Relaxed surfaces of PtPAs (P213)

Miller indices refer to the conventional cell with roughly a = 5.8 Å. A slab's termination, or an adsorbate's site, needn't be the most stable one. Unless it was free, the lattice is the bulk crystal's, which may come from another functional.

A (100) slab (8 As, 8 P and 8 Pt atoms), relaxed in r2SCAN:
24
Lattice="5.8663 0 0 0 5.8663 0 0 0 24.3564" pbc="T T F"
As 0.723 5.049 7.109
P 2.205 2.098 7.243
Pt 2.946 0.012 7.883
Pt 0.106 2.836 7.989
P 5.217 0.596 8.362
As 3.611 3.551 8.364
P 0.663 3.698 10.046
As 2.254 0.76 10.071
Pt 5.799 0.02 10.653
Pt 2.895 3.076 10.76
As 5.204 2.35 11.355
P 3.599 5.284 11.356
P 2.267 2.351 13
As 0.662 5.284 13.001
Pt 2.972 0.143 13.597
Pt 0.068 2.954 13.704
P 5.203 0.765 14.311
As 3.612 3.693 14.285
As 2.256 0.618 15.992
P 0.65 3.529 15.995
Pt 5.76 5.769 16.368
Pt 2.92 2.945 16.473
P 3.662 5.031 17.114
As 5.143 2.116 17.247

A (110) slab (12 As, 12 P and 12 Pt atoms), relaxed in r2SCAN:
36
Lattice="5.8663 0 0 0 8.2962 0 0 0 26.4809" pbc="T T F"
As 0.711 1.235 7.128
As 5.146 5.365 7.882
Pt 2.889 1.987 8.221
P 0.737 7.264 8.161
Pt 2.895 6.238 8.339
P 5.198 2.019 8.905
P 2.227 4.096 9.026
Pt 0.063 4.087 10.019
P 3.657 7.378 10.134
Pt 5.821 0 10.159
As 2.265 0.887 10.24
As 3.591 4.133 10.964
As 0.668 6.186 11.251
P 0.662 3.027 12.168
Pt 2.985 6.275 12.173
As 5.2 1.158 12.252
Pt 2.889 2.094 12.296
P 5.2 6.212 13.129
P 2.267 0.01 13.352
Pt 5.822 4.128 14.185
As 2.267 5.064 14.228
P 3.595 3.195 14.313
Pt 0.051 8.244 14.308
As 3.601 0.036 15.23
As 0.658 2.089 15.517
As 5.198 5.335 16.241
Pt 2.888 6.222 16.322
P 0.723 7.14 16.347
Pt 2.996 2.135 16.462
P 5.161 2.126 17.454
P 2.265 4.203 17.576
Pt 5.828 8.28 18.142
Pt 5.822 4.236 18.26
P 3.67 7.254 18.32
As 2.213 0.857 18.599
As 3.644 4.987 19.353

A (210) slab (16 As, 16 P and 16 Pt atoms), relaxed in r2SCAN:
48
Lattice="5.8663 0 0 0 13.1175 0 0 0 26.5076" pbc="T T F"
As 0.721 12.16 7.333
Pt 2.882 12.971 8.233
P 5.135 12.874 8.889
As 5.15 3.084 8.952
P 3.759 9.469 9.05
Pt 5.829 10.529 9.324
P 2.197 1.561 9.627
Pt 2.856 3.777 9.572
P 0.716 4.712 9.69
As 0.777 8.187 9.682
As 2.318 11.129 9.652
Pt 0.033 1.24 10.589
Pt 3.009 8.047 10.755
As 3.55 1.022 11.461
P 5.246 7.582 11.454
P 3.609 4.425 11.626
As 5.18 10.885 11.676
Pt 5.822 5.309 11.876
Pt 2.855 11.777 12.038
As 2.267 6.176 12.219
P 0.64 12.685 12.224
As 0.655 2.944 12.335
P 2.23 9.479 12.425
Pt 2.967 2.715 13.242
Pt 0.034 9.091 13.265
P 5.163 2.327 14.082
As 3.588 8.862 14.172
As 5.2 5.629 14.289
P 3.574 12.238 14.284
Pt 5.788 0.028 14.47
Pt 2.889 6.497 14.632
As 2.246 0.921 14.831
P 0.675 7.381 14.882
As 0.617 10.783 15.046
P 2.313 4.223 15.054
Pt 0.076 3.759 15.752
Pt 2.966 10.566 15.918
As 3.711 3.619 16.826
P 3.649 7.094 16.818
As 5.251 0.677 16.856
Pt 5.789 8.029 16.935
P 5.13 10.244 16.881
Pt 2.896 1.276 17.183
P 0.826 2.337 17.458
As 2.216 8.722 17.556
P 2.202 12.049 17.618
Pt 5.815 11.952 18.274
As 3.654 12.763 19.175

A (201) slab (16 As, 16 P and 16 Pt atoms), relaxed in r2SCAN with the first 20 atoms held:
48
Lattice="5.8663 0 0 0 13.1175 0 0 0 25.9067" pbc="T T F"
As 3.602 12.105 10.926
As 2.265 8.767 11.042
Pt 2.987 1.383 11.317
Pt 5.813 7.847 11.269
P 3.595 6.983 11.637
P 2.271 3.639 11.765
P 5.205 1.608 12.229
P 0.662 11.382 12.357
Pt 0.053 3.864 12.677
Pt 2.88 10.518 12.725
As 5.198 9.597 12.952
As 0.668 6.26 13.068
As 3.602 4.234 13.55
As 2.265 0.897 13.666
Pt 2.987 6.63 13.941
Pt 5.813 13.094 13.893
P 3.595 12.23 14.261
P 2.271 8.886 14.389
P 5.205 6.855 14.852
P 0.662 3.511 14.98
P 0.766 0.846 7.345
As 5.207 12.175 7.647
Pt 2.917 0.043 7.772
As 0.754 8.155 8.022
As 2.222 3.652 8.384
Pt 0.003 2.545 8.766
Pt 2.928 9.189 8.821
P 3.592 1.859 8.996
P 2.254 11.424 9.097
P 5.209 9.384 9.499
P 0.753 6.307 9.722
Pt 0.058 11.655 10.025
As 5.194 4.458 10.16
Pt 2.843 5.263 10.166
As 0.67 0.937 10.459
Pt 0 9.136 15.217
Pt 2.844 2.642 15.27
As 5.155 1.764 15.443
As 0.657 11.538 15.833
As 3.618 9.599 16.228
Pt 5.79 5.167 16.326
As 2.174 6.155 16.402
Pt 3.046 12.041 16.497
P 3.636 4.291 16.813
P 2.247 1.148 17.127
P 5.138 12.4 17.529
Pt 5.807 1.482 17.706
As 3.594 2.525 18.518
